Relaxed point defects in MgSnZnO4 (P4122)

Each is one defect in a periodic cell, named by the atoms that it adds and removes. Nearby atoms may have rearranged, and its site needn't be the most stable one. Unless it was free, the lattice is the bulk crystal's, which may come from another functional.

One Sn vacancy (Mg16O64Sn15Zn16, charge -3, atomic moments summing to 0.9 μB), loosely relaxed in r2SCAN:
111
Lattice="6.0982 6.0982 -8.6217 6.0982 -6.0982 -8.6217 -6.0982 6.0982 -8.6217" pbc="T T T"
Mg 4.686 6.102 -23.716
O 6.027 4.557 -23.621
O 4.571 3.213 -21.648
Mg 6.104 4.689 -21.557
O 4.563 6.023 -21.645
O 7.65 3.191 -21.472
Zn 4.572 7.62 -20.493
O 2.937 4.61 -19.486
O 6.194 4.579 -19.503
O 6.193 1.527 -19.362
Sn 7.523 3.048 -19.39
O 9.008 1.538 -19.326
Sn 1.536 3.006 -19.282
O 2.91 7.645 -19.327
Zn 4.583 4.553 -18.3
O 7.621 0.08 -17.338
Mg 5.939 1.43 -17.299
O 7.674 2.907 -17.336
O 1.353 3.028 -17.3
O 1.528 6.195 -17.333
O 1.546 8.982 -17.332
O 10.676 0.082 -17.156
Mg 0.163 1.431 -17.195
Sn 9.148 1.423 -17.248
O 4.749 3.027 -17.194
O 4.575 6.194 -17.161
Sn 3.052 7.514 -17.246
Zn 7.552 4.539 -16.16
Zn 1.519 4.554 -16.193
O 6.012 1.525 -15.194
O 9.291 1.539 -15.169
Sn 4.567 3.007 -15.213
O -0.072 7.637 -15.174
O 3.193 7.645 -15.166
Mg 4.574 0.052 -15.14
O -0.091 1.529 -15.132
Sn -1.421 3.05 -15.102
Mg -1.416 6.099 -15.088
Mg 4.689 6.085 -15.087
Sn -1.426 9.155 -15.086
O 3.182 -1.58 -14.981
O 6.011 -1.533 -14.988
O 9.288 -1.538 -15.023
O 5.986 4.545 -14.997
O -0.09 4.58 -14.99
O 3.166 4.609 -15.008
O 3.243 1.531 -14.949
Zn 1.575 1.534 -14.063
Zn 7.572 1.524 -14.053
Zn 1.532 7.62 -14
O 4.552 -2.917 -13.006
O 4.587 -0.107 -12.975
O -1.547 3.191 -13.02
O 4.562 3.228 -13.015
Mg 6.087 4.663 -12.96
O -1.532 6.019 -13.028
O 4.561 6.042 -13.009
O 7.639 -2.87 -12.858
Sn 3.061 -1.424 -12.914
Mg 6.115 -1.434 -12.912
Sn 9.138 -1.43 -12.929
O 7.641 -0.055 -12.864
O 7.649 3.18 -12.866
Mg 0 4.688 -12.937
Sn 3.064 4.669 -12.944
O 1.537 -0.079 -12.844
O 1.533 3.213 -12.845
O 1.541 6.023 -12.848
Zn 4.573 1.552 -11.929
Zn -1.57 7.631 -11.81
O 6.213 -1.553 -10.875
O -3.178 4.519 -10.892
O 0.075 4.558 -10.872
O 6.191 4.566 -10.885
O -3.237 7.629 -10.924
O 2.918 -1.546 -10.842
Mg 1.421 0.001 -10.784
Mg 7.512 -0.013 -10.786
Sn 1.429 3.057 -10.786
Sn 7.521 3.051 -10.793
O 2.913 4.56 -10.849
Mg 1.416 6.101 -10.778
O 6.188 -4.573 -10.679
O 0.077 1.539 -10.698
O 2.904 1.548 -10.699
O 6.165 1.537 -10.713
Mg -4.57 6.151 -10.734
Zn 4.648 -1.559 -9.712
Zn -1.557 4.577 -9.719
Zn 4.619 4.609 -9.713
O 1.531 0.072 -8.703
O 1.544 2.907 -8.702
O -4.677 5.998 -8.746
Mg 0 1.418 -8.616
Sn 3.051 1.416 -8.624
Mg 6.102 1.418 -8.634
O 4.525 -3.191 -8.535
O 4.571 0.072 -8.547
O -1.541 2.884 -8.54
O 4.558 2.907 -8.548
O -1.412 5.994 -8.504
Zn -4.539 4.578 -7.531
Zn 1.485 4.607 -7.538
O 3.199 1.548 -6.55
O -0.062 1.538 -6.537
Sn -1.419 3.05 -6.457
O 3.184 -1.546 -6.409
Zn 1.531 1.553 -5.322
Sn 3.042 -1.424 -4.337
O 1.517 -0.107 -4.276
Zn -1.47 1.524 -3.199

One interstitial O atom (Mg16O65Sn16Zn16, charge -2), loosely relaxed in r2SCAN:
113
Lattice="6.0982 6.0982 -8.6217 6.0982 -6.0982 -8.6217 -6.0982 6.0982 -8.6217" pbc="T T T"
O 6.021 4.63 -23.651
Mg 4.673 6.199 -23.687
O 4.57 3.234 -21.652
Mg 6.108 4.716 -21.568
O 4.573 6.04 -21.627
O 7.628 3.186 -21.494
Sn 3.059 4.694 -21.55
O 2.935 4.576 -19.492
O 6.155 4.567 -19.511
Sn 7.477 3.025 -19.405
O 8.994 1.543 -19.293
O 2.915 7.643 -19.314
Zn 4.583 4.504 -18.303
O 7.289 2.786 -17.395
O 1.946 2.913 -17.398
O 1.56 0.057 -17.314
Sn 3.143 1.338 -17.288
Mg 6.059 1.296 -17.287
O 1.523 6.163 -17.338
O 1.563 8.989 -17.304
O 4.593 -0.047 -17.151
O 10.65 0.241 -17.167
Mg 0.107 1.471 -17.179
Sn 9.014 1.491 -17.178
O 4.629 2.818 -17.19
O 4.582 6.132 -17.166
Mg 0.011 7.522 -17.224
Sn 3.057 7.467 -17.241
Zn 1.306 4.473 -16.262
Sn -1.383 3.225 -15.265
O 3.238 1.484 -15.179
O 6.035 1.468 -15.154
O 3.206 7.599 -15.164
O -0.061 7.704 -15.156
Mg 4.692 -0.035 -15.058
O -0.083 1.577 -15.113
O 9.304 1.558 -15.116
Sn 4.714 3.02 -15.128
Mg 4.721 6.038 -15.099
Sn -1.419 9.207 -15.105
O 3.207 -1.584 -14.995
O 6.028 -1.582 -14.995
O 9.298 -1.499 -15.014
O 3.225 4.511 -15.023
O 6.085 4.517 -15.032
Mg -1.405 6.185 -14.99
O -0.041 4.729 -14.824
Zn 1.543 1.533 -14.036
Zn 7.645 1.537 -14.007
Zn 1.526 7.593 -13.996
O 4.559 -2.947 -12.999
O 4.574 -0.103 -13.005
O -1.533 3.213 -13.034
O 4.586 3.168 -13.024
Sn 3.073 4.648 -12.967
O 4.592 6.007 -13.007
Sn 3.057 -1.451 -12.912
Mg 6.114 -1.441 -12.929
O 1.558 -0.07 -12.865
O 7.634 -0.071 -12.859
Sn -3.02 4.679 -12.889
Mg -0.002 4.695 -12.877
Mg 6.126 4.658 -12.949
O -1.522 6.055 -12.927
O 7.673 -2.911 -12.848
O 1.578 3.178 -12.84
O 7.648 3.19 -12.822
O 1.586 6.019 -12.824
Zn 4.587 1.512 -11.865
Zn -1.505 1.569 -11.901
Zn -1.53 7.668 -11.869
Zn 4.58 7.591 -11.802
O 2.88 -1.564 -10.875
O 6.199 -1.525 -10.918
O 2.941 4.544 -10.86
Mg 1.433 -0.024 -10.776
Mg 7.509 -0.001 -10.787
Sn 1.468 3.028 -10.776
Sn 7.522 3.045 -10.758
O -3.187 4.533 -10.815
O 0.112 4.533 -10.833
O 6.177 4.569 -10.833
Mg 1.467 6.08 -10.782
O -3.177 7.576 -10.753
O 0.074 7.554 -10.774
O 6.2 -4.557 -10.665
Sn 7.548 -3.034 -10.745
O 0.094 1.529 -10.701
O 2.93 1.528 -10.688
O 6.173 1.536 -10.685
Zn -1.499 4.479 -9.714
Zn 4.581 4.676 -9.665
Zn 4.64 -1.588 -9.584
O 1.557 0.051 -8.705
O 1.552 2.882 -8.694
O 1.534 6.11 -8.706
Mg 0.019 1.366 -8.623
Sn 3.063 1.411 -8.6
O 4.594 0.13 -8.488
O -1.528 2.848 -8.531
O 4.55 2.962 -8.547
O 3.448 -2.683 -8.352
O 5.794 -2.693 -8.408
Zn 1.695 -1.661 -7.637
Zn 1.529 4.542 -7.528
Zn -4.555 4.564 -7.532
O -0.059 1.501 -6.542
O 3.198 1.612 -6.523
Sn -1.421 3.001 -6.448
O 3.207 -1.368 -6.265
Zn 1.536 1.5 -5.356
O 1.528 -0.084 -4.193
Mg 1.413 0.005 -2.152

One interstitial O atom (Mg16O65Sn16Zn16, charge -1, atomic moments summing to 0.9 μB), loosely relaxed in r2SCAN:
113
Lattice="6.0982 6.0982 -8.6217 6.0982 -6.0982 -8.6217 -6.0982 6.0982 -8.6217" pbc="T T T"
Mg 4.683 6.158 -23.68
O 6.029 4.604 -23.641
O 4.572 3.214 -21.641
Mg 6.111 4.699 -21.556
O 4.574 6.027 -21.624
O 7.637 3.187 -21.474
Sn 3.06 4.678 -21.547
O 2.927 4.564 -19.482
O 6.164 4.568 -19.493
O 6.173 1.497 -19.351
Sn 7.503 3.045 -19.383
O 2.92 1.513 -19.341
O 8.984 1.532 -19.295
O 2.915 7.643 -19.316
Zn 4.582 4.528 -18.308
Sn 3.118 1.373 -17.266
Mg 6.071 1.353 -17.261
O 7.397 2.84 -17.334
O 1.821 2.924 -17.343
O 1.531 6.162 -17.332
O 1.561 8.99 -17.312
O 10.657 0.176 -17.164
Mg 0.091 1.381 -17.205
Sn 9.043 1.422 -17.197
O 4.604 2.853 -17.17
O 4.577 6.141 -17.16
Mg 0.013 7.523 -17.232
Sn 3.059 7.485 -17.24
O 4.591 0.001 -17.148
Zn 1.435 4.537 -16.183
O 3.23 1.508 -15.169
O 6.033 1.494 -15.152
Sn -1.39 3.157 -15.201
O 3.202 7.612 -15.161
O -0.062 7.678 -15.16
Mg 4.696 -0.025 -15.064
O 9.315 1.549 -15.137
O -0.077 1.556 -15.134
Sn 4.703 3.034 -15.099
Mg 4.706 6.064 -15.088
Sn -1.417 9.186 -15.096
O 3.209 -1.572 -14.996
O 6.029 -1.569 -14.996
O 9.302 -1.514 -15.011
O 3.211 4.531 -15.01
O 6.059 4.542 -15.011
Mg -1.402 6.151 -15.029
O -0.04 4.666 -14.883
Zn 1.543 1.527 -14.02
Zn 7.646 1.532 -14.008
Zn 1.526 7.611 -13.993
O 4.561 -2.933 -12.996
O 4.575 -0.093 -13.007
O -1.532 3.201 -13.038
O 4.575 3.183 -13.011
O -1.525 6.042 -12.962
O 4.581 6.018 -13.002
Sn 3.056 -1.44 -12.919
Mg 6.119 -1.427 -12.937
O 1.551 -0.071 -12.861
O 7.648 -0.071 -12.862
Sn -3.025 4.672 -12.912
Mg 0 4.686 -12.898
Sn 3.066 4.662 -12.944
Mg 6.118 4.675 -12.935
O 7.667 -2.912 -12.846
O 1.568 3.184 -12.842
O 7.648 3.192 -12.837
O 1.563 6.021 -12.834
Zn 4.587 1.515 -11.862
Zn -1.512 1.553 -11.891
Zn -1.523 7.645 -11.86
Zn 4.578 7.603 -11.81
O 2.894 -1.543 -10.874
O 6.206 -1.516 -10.92
O 2.922 4.55 -10.851
Mg 1.427 -0.013 -10.778
Mg 7.524 0.004 -10.79
Sn 1.449 3.033 -10.773
Sn 7.528 3.05 -10.768
O -3.179 4.54 -10.834
O 0.092 4.54 -10.844
O 6.184 4.572 -10.839
Mg 1.428 6.087 -10.786
O 6.204 -4.57 -10.677
Sn 7.539 -3.038 -10.75
O 0.085 1.529 -10.699
O 2.923 1.534 -10.69
O 6.18 1.537 -10.691
Zn 4.635 -1.501 -9.685
Zn -1.505 4.513 -9.695
Zn 4.581 4.629 -9.684
O 1.556 0.056 -8.701
O 1.55 2.885 -8.693
O -4.522 6.145 -8.697
O 1.51 6.114 -8.702
Mg 0.014 1.378 -8.62
Sn 3.063 1.417 -8.606
O 3.636 -2.781 -8.452
O 5.707 -2.785 -8.486
O 4.593 0.117 -8.509
O -1.53 2.865 -8.53
O 4.558 2.943 -8.546
Zn 1.607 -1.595 -7.577
Zn 1.53 4.536 -7.523
Zn -4.551 4.555 -7.528
O -0.06 1.511 -6.54
O 3.205 1.584 -6.531
Sn -1.419 3.013 -6.449
O 3.199 -1.442 -6.316
Zn 1.538 1.512 -5.367
O 1.541 -0.08 -4.209
Mg 1.437 0.002 -2.16

One interstitial Mg atom (Mg17O64Sn16Zn16, charge +2), loosely relaxed in r2SCAN:
113
Lattice="6.0982 6.0982 -8.6217 6.0982 -6.0982 -8.6217 -6.0982 6.0982 -8.6217" pbc="T T T"
Mg 4.672 6.073 -23.729
O 6.01 4.533 -23.642
O 4.53 6.024 -21.657
O 4.529 3.174 -21.639
Mg 6.061 4.702 -21.559
O 7.59 3.239 -21.469
Zn 4.571 7.589 -20.469
O 2.868 4.52 -19.494
O 6.113 4.56 -19.481
Sn 7.453 3.044 -19.4
O 6.169 1.493 -19.342
O 8.978 1.555 -19.349
O 2.891 7.575 -19.302
Zn 4.523 4.552 -18.302
O 1.498 2.834 -17.394
Sn 9.144 1.419 -17.275
O 7.657 2.9 -17.336
O 1.551 8.958 -17.317
O 4.557 0.06 -17.158
O 10.655 0.077 -17.178
Sn 3.039 1.412 -17.239
Mg 6.092 1.382 -17.244
O 4.551 2.881 -17.164
O 1.496 6.12 -17.158
Sn 3.073 7.519 -17.249
Mg 0.362 4.424 -17.139
O 4.55 6.15 -17.141
Zn 7.628 4.55 -16.156
Zn 1.516 10.651 -16.179
O -0.087 1.525 -15.183
O 3.201 1.535 -15.164
O 6.031 1.503 -15.177
O 9.278 1.523 -15.2
Zn 1.664 5.547 -15.223
O -0.072 7.591 -15.156
O 3.159 7.59 -15.157
Mg 4.687 -0.018 -15.096
Sn -1.462 2.994 -15.058
Sn 4.694 3.022 -15.088
O -0.076 4.566 -15.142
Mg -1.481 6.089 -15.064
Mg 4.741 6.068 -15.055
Sn -1.443 9.126 -15.085
O 6.018 -1.552 -15.006
O 9.281 -1.566 -15.021
O 6.055 4.528 -14.994
O 3.289 4.565 -14.915
Zn 1.526 1.547 -14.031
Zn 7.609 1.495 -14.015
Zn 1.507 7.79 -13.965
O 1.566 5.96 -13.08
O 4.521 -2.897 -12.996
Sn 3.004 -1.399 -12.976
O 4.559 -0.101 -12.993
O 4.611 3.141 -12.989
O -1.511 3.172 -13.008
O -1.51 5.983 -13.023
O 4.609 6 -12.973
O 7.598 -2.915 -12.878
Mg 6.075 -1.435 -12.939
Sn 9.128 -1.436 -12.95
O 1.497 -0.053 -12.874
Sn -3.036 4.646 -12.912
Mg -0.003 4.634 -12.911
Mg 6.14 4.65 -12.929
O 7.598 -0.104 -12.843
O 1.567 3.198 -12.84
O 7.672 3.153 -12.848
Sn 3.146 4.611 -12.845
Zn -1.526 7.59 -11.874
Zn 4.57 7.613 -11.864
Zn 4.589 1.492 -11.838
O 2.792 -1.529 -10.913
O 0.084 4.565 -10.868
Sn 7.556 -3.153 -10.844
Mg 1.36 -0.002 -10.794
Mg 7.535 -0.019 -10.807
Sn 1.41 3.032 -10.763
Sn 7.525 3.012 -10.78
O -3.182 4.501 -10.846
O 6.176 4.518 -10.848
O 2.893 4.563 -10.821
Mg 1.415 6.083 -10.764
O 0.052 1.528 -10.68
O 2.902 1.526 -10.696
O 6.19 1.482 -10.669
O -3.172 7.578 -10.714
O 6.191 -1.575 -10.62
Zn 4.314 -1.506 -9.825
Zn -1.518 4.571 -9.685
Zn 4.589 4.561 -9.682
O 1.55 0.042 -8.708
O 1.546 2.878 -8.696
O -4.555 6.133 -8.707
O 1.537 6.163 -8.713
Mg 6.111 -4.752 -8.645
O 4.625 -3.122 -8.55
O 4.607 0.003 -8.557
Mg 0.004 1.388 -8.606
Sn 3.053 1.398 -8.629
Mg 6.088 1.457 -8.621
O -1.539 2.887 -8.529
O 4.556 2.871 -8.543
Zn 1.511 4.566 -7.556
O 3.196 1.507 -6.556
O -0.079 1.516 -6.537
Sn -1.421 3.032 -6.455
O 3.208 -1.579 -6.375
O -2.915 4.524 -6.403
Zn 1.521 1.485 -5.396
O 1.559 -0.098 -4.225
Mg 1.424 -0.056 -2.147
O 0.072 1.478 -2.108

One interstitial Zn atom (Mg16O64Sn16Zn17, charge +2), loosely relaxed in r2SCAN:
113
Lattice="6.0982 6.0982 -8.6217 6.0982 -6.0982 -8.6217 -6.0982 6.0982 -8.6217" pbc="T T T"
Mg 4.697 6.066 -23.713
O 4.583 3.174 -21.624
Sn 3.073 4.646 -21.555
Mg 6.141 4.702 -21.574
O 4.581 5.996 -21.622
O 7.675 3.252 -21.458
Zn 4.58 7.598 -20.481
O 6.256 4.579 -19.528
Sn 7.578 3.05 -19.39
O 2.906 4.52 -19.418
O 6.192 1.55 -19.337
O 9 1.511 -19.347
O 2.889 7.592 -19.311
Zn 4.721 4.623 -18.46
O 1.563 2.821 -17.389
Sn 3.043 1.329 -17.272
Mg 6.131 1.388 -17.268
Sn 9.155 1.39 -17.251
O 7.64 2.882 -17.329
Sn 3.089 7.591 -17.266
O 1.529 8.96 -17.316
O 10.668 0.044 -17.158
O 4.6 0.064 -17.188
O 4.413 3.012 -17.165
O 1.616 6.113 -17.185
O 4.513 6.122 -17.169
Zn 2.631 4.379 -16.995
Zn 7.617 4.55 -16.172
Zn 1.537 10.642 -16.153
O -0.073 1.518 -15.166
O 3.215 1.534 -15.196
O 6.044 1.517 -15.214
O 9.293 1.496 -15.174
Zn 1.285 5.649 -15.238
O -0.02 7.537 -15.153
O 3.197 7.635 -15.178
Mg 4.717 -0.021 -15.108
Sn -1.451 3.006 -15.082
Sn 4.702 3.005 -15.073
Mg 4.71 6.095 -15.066
Sn -1.41 9.108 -15.074
O 3.222 -1.561 -15.016
O 9.321 -1.574 -15.004
O 6.056 -1.542 -15.01
O 6.005 4.541 -15.016
O 3.166 4.592 -15.04
O -0.054 10.61 -15.002
O -0.206 4.57 -14.911
Zn 1.535 1.542 -14.031
Zn 7.64 1.492 -14.025
Zn 1.588 7.818 -13.953
O 1.522 5.99 -13.062
O 4.572 -2.911 -13.013
O 4.615 -0.063 -13.033
O -1.582 3.15 -12.996
O 4.543 3.166 -13.02
O -1.583 5.998 -12.982
O 4.55 6 -13.018
O 7.665 -2.928 -12.88
Sn 3.096 -1.39 -12.933
Mg 6.126 -1.422 -12.942
O 1.577 -0.05 -12.87
O 7.663 -0.099 -12.851
O 7.609 3.15 -12.853
Mg -0.081 4.628 -12.879
Sn 3.069 4.634 -12.901
Mg 6.091 4.659 -12.936
O 1.544 3.2 -12.846
Zn -1.525 7.598 -11.854
Zn 4.574 7.608 -11.866
Zn 4.581 1.496 -11.842
O 6.205 -1.571 -10.859
O 2.951 -1.543 -10.859
O 6.145 4.511 -10.867
O 0.081 4.569 -10.864
O 2.886 4.566 -10.854
Sn 7.5 -3.138 -10.844
Mg 1.467 0.013 -10.799
Mg 7.515 -0.03 -10.811
Sn 1.416 3.038 -10.764
Sn 7.499 3.008 -10.784
O -3.216 4.501 -10.842
Mg 1.41 6.095 -10.777
O 6.152 -4.625 -10.703
O 0.076 1.515 -10.688
O 2.919 1.55 -10.696
O 6.178 1.471 -10.671
O -3.199 7.578 -10.722
Zn 4.612 -1.55 -9.679
Zn -1.527 4.558 -9.724
Zn 4.576 4.554 -9.679
O 1.539 0.05 -8.71
O 1.557 2.885 -8.696
O -4.581 6.113 -8.706
O 1.544 6.145 -8.716
Mg 6.094 -4.709 -8.615
Mg 0.022 1.388 -8.618
Sn 3.054 1.402 -8.62
Mg 6.074 1.401 -8.635
O 4.551 -3.224 -8.54
O 4.57 0.051 -8.518
O -1.505 2.901 -8.545
O 4.575 2.871 -8.526
Zn 1.559 4.562 -7.542
O -0.069 1.51 -6.556
O 3.203 1.527 -6.538
Sn -1.384 3.049 -6.46
O 3.148 -1.594 -6.375
Mg 4.55 -0.032 -6.433
Zn 1.531 1.483 -5.394
Sn 3.015 -1.467 -4.3
O 1.509 -0.106 -4.231
Mg 1.388 -0.059 -2.157

One interstitial Sn atom (Mg16O64Sn17Zn16, charge +4), loosely relaxed in r2SCAN:
113
Lattice="6.0982 6.0982 -8.6217 6.0982 -6.0982 -8.6217 -6.0982 6.0982 -8.6217" pbc="T T T"
Mg 4.688 6.044 -23.734
O 4.535 6.022 -21.659
O 4.522 3.163 -21.64
O 7.57 3.211 -21.464
Mg 6.054 4.688 -21.547
Zn 4.605 7.568 -20.455
O 2.861 4.51 -19.518
O 6.128 4.549 -19.478
Sn 7.491 3.052 -19.373
O 2.938 1.483 -19.303
O 6.192 1.505 -19.327
O 8.993 1.548 -19.338
O 2.897 7.577 -19.308
Zn 4.537 4.544 -18.33
O 1.42 2.934 -17.416
O 1.542 0.072 -17.317
Sn 9.141 1.404 -17.271
O 7.673 2.888 -17.312
Sn 3.082 7.528 -17.265
O 1.555 8.95 -17.324
O 4.562 0.061 -17.168
O 10.656 0.071 -17.173
Sn 3.056 1.406 -17.222
Mg 6.099 1.38 -17.248
O 4.526 2.887 -17.178
Sn 0.007 4.441 -17.232
O 1.416 6.06 -17.184
O 4.53 6.142 -17.162
Mg 0.002 7.618 -17.244
Zn 1.518 10.665 -16.185
O 3.208 1.544 -15.154
O 6.007 1.501 -15.165
O 9.259 1.482 -15.189
O -0.092 4.574 -15.179
Zn 1.699 5.556 -15.238
O -0.088 7.564 -15.177
O 3.127 7.577 -15.185
Mg 4.679 -0.015 -15.136
O -0.078 1.508 -15.145
Sn 4.707 3.049 -15.115
Mg 4.747 6.073 -15.069
Sn -1.431 9.121 -15.079
O 3.198 -1.547 -15.041
O 5.998 -1.536 -15.028
Sn -1.5 2.917 -14.967
O 6.072 4.544 -15.012
Mg -1.504 6.107 -14.992
O -0.071 10.613 -15.023
O 3.296 4.573 -14.922
Zn 1.533 1.542 -14.012
Zn 7.588 1.503 -14.022
Zn 1.473 7.776 -13.961
O 1.548 5.957 -13.09
O 4.517 -2.895 -13.031
Mg 6.105 -1.461 -13.031
Sn 2.956 -1.444 -13.015
Sn 9.139 -1.434 -12.979
O -1.497 3.182 -12.956
O 4.63 3.206 -13.024
O -1.495 5.984 -12.991
O 4.611 6.031 -12.984
O 7.597 -2.914 -12.912
O 1.493 -0.064 -12.886
O 7.597 -0.116 -12.877
Mg 0.001 4.635 -12.851
Sn -3.036 4.665 -12.885
Sn 3.148 4.651 -12.85
Mg 6.147 4.684 -12.944
O 4.559 -0.148 -12.758
O 1.586 3.203 -12.834
O 7.678 3.162 -12.849
Zn 4.62 1.674 -11.897
Zn -1.49 7.602 -11.845
Sn 7.6 -3.182 -10.901
O 2.8 -1.523 -10.942
Mg 7.603 0.01 -10.878
Mg 1.358 -0.02 -10.8
Sn 1.422 3.029 -10.764
Sn 7.532 3.022 -10.787
O -3.189 4.512 -10.828
O 6.171 4.515 -10.845
O 0.1 4.563 -10.845
O 2.904 4.55 -10.825
O 6.178 -4.59 -10.721
O 6.201 -1.526 -10.665
O 0.082 1.519 -10.681
O 2.968 1.488 -10.683
O 6.189 1.466 -10.687
Mg 1.42 6.087 -10.75
Zn 4.413 -0.576 -10.619
Zn -1.506 4.573 -9.688
Zn 4.582 4.565 -9.683
O 1.57 0.043 -8.704
O 4.688 -0.038 -8.672
O 1.543 2.885 -8.701
O 1.537 6.158 -8.707
Mg 6.099 -4.769 -8.622
Mg 0.002 1.377 -8.622
Sn 3.018 1.43 -8.606
O -1.541 2.884 -8.541
O 4.546 2.851 -8.542
O 4.686 -3.161 -8.448
Zn 1.511 4.574 -7.561
Zn 1.566 -1.554 -7.537
O -0.082 1.518 -6.563
O 3.204 1.481 -6.561
Sn -1.424 3.027 -6.477
O 3.192 4.512 -6.416
O 3.239 -1.59 -6.347
Zn 1.497 1.47 -5.412
O 1.566 -0.077 -4.209
Zn -1.528 1.537 -3.238
Mg 1.413 -0.054 -2.134

One interstitial Sn atom (Mg16O64Sn17Zn16, charge +2), loosely relaxed in r2SCAN:
113
Lattice="6.0982 6.0982 -8.6217 6.0982 -6.0982 -8.6217 -6.0982 6.0982 -8.6217" pbc="T T T"
Mg 4.71 6.108 -23.707
O 6.037 4.587 -23.611
O 4.538 3.213 -21.635
O 4.582 6.047 -21.645
O 7.622 3.155 -21.47
Mg 6.068 4.641 -21.52
O 6.13 4.536 -19.451
O 2.873 4.592 -19.496
O 2.916 1.547 -19.357
Sn 7.468 3.017 -19.392
O 2.928 7.752 -19.375
O 6.147 1.498 -19.291
O 8.994 1.547 -19.307
Zn 4.531 4.581 -18.294
O 1.531 6.473 -17.504
O 1.576 9.129 -17.364
O 1.534 0.078 -17.339
O 7.627 0.061 -17.313
Sn 3.094 1.373 -17.288
O 1.603 2.811 -17.342
O 7.635 2.894 -17.307
Sn 3.112 7.663 -17.296
Mg 6.105 1.403 -17.215
Sn 9.129 1.399 -17.235
O 4.555 2.891 -17.15
O 4.536 6.214 -17.188
O 4.582 0.056 -17.119
O 10.679 0.089 -17.139
Sn 0.458 4.885 -17.038
Zn 7.607 4.58 -16.177
Zn 1.615 3.356 -15.261
O 3.079 1.648 -15.159
O -0.002 1.661 -15.155
O -0.073 7.653 -15.212
O 3.191 7.693 -15.207
Mg 4.674 -0.001 -15.06
O 5.999 1.531 -15.145
O 9.285 1.519 -15.142
Sn 4.709 3.072 -15.079
Mg 4.636 6.125 -15.122
Sn -1.422 9.181 -15.085
O 3.198 -1.526 -14.997
O 6.029 -1.514 -14.999
O 9.304 -1.52 -15.021
Sn -1.538 3.04 -15.018
O 3.175 4.518 -14.965
O 6.01 4.611 -15.031
Mg -1.464 6.178 -15.012
O -0.101 4.525 -14.853
Zn 7.603 1.579 -14.004
Zn 1.533 7.602 -14.032
Zn 1.492 1.349 -13.83
O 4.571 -2.891 -12.992
Mg 6.093 -1.375 -12.955
Sn 9.147 -1.385 -12.96
O 4.517 -0.073 -13
O -1.582 3.225 -12.971
O 4.573 3.229 -13.005
Mg 6.1 4.75 -12.961
O -1.535 6.067 -12.997
O 4.561 6.074 -13.039
O 7.633 -2.863 -12.899
Sn 3.034 -1.479 -12.934
O 7.626 -0.04 -12.896
O 1.554 3.185 -12.896
O 7.636 3.264 -12.89
Sn 3.083 4.714 -12.884
O 1.5 -0.169 -12.775
Mg -0.033 4.725 -12.838
O 1.537 6.025 -12.834
Zn -1.509 1.542 -11.856
Zn 4.562 1.555 -11.882
Zn 4.558 7.633 -11.852
Zn -1.514 7.661 -11.858
Sn 7.564 -3.065 -10.863
O 2.83 -1.565 -10.866
Mg 7.563 0.159 -10.919
O -3.192 4.63 -10.861
O 6.154 4.63 -10.886
O 6.192 -1.49 -10.824
O 6.166 1.634 -10.755
Sn 1.428 3.045 -10.772
Sn 7.526 3.139 -10.818
O 0.087 4.559 -10.84
O 2.899 4.554 -10.839
Mg 1.415 6.094 -10.757
O 6.167 -4.518 -10.703
Mg 1.38 -0.03 -10.741
O 0.085 1.532 -10.702
O 2.901 1.541 -10.707
Zn 4.378 -1.625 -9.802
Zn -1.52 4.598 -9.71
Zn 4.58 4.614 -9.708
Mg 6.095 -4.702 -8.651
O 1.562 0.077 -8.7
Mg 6.098 1.688 -8.686
O 1.549 2.903 -8.7
O 4.626 0.09 -8.565
Mg 0.017 1.415 -8.616
Sn 3.054 1.45 -8.63
O 4.508 -3.204 -8.506
O -1.483 2.964 -8.547
O 4.536 2.959 -8.548
Zn -4.563 4.616 -7.529
Zn 1.523 4.565 -7.54
O -0.083 1.54 -6.562
O 3.204 1.569 -6.559
Sn -1.402 3.068 -6.457
O 3.188 -1.493 -6.387
Zn 1.513 1.553 -5.428
Sn 3.034 -1.356 -4.301
O 1.526 -0.011 -4.24
Mg 1.399 0.032 -2.168
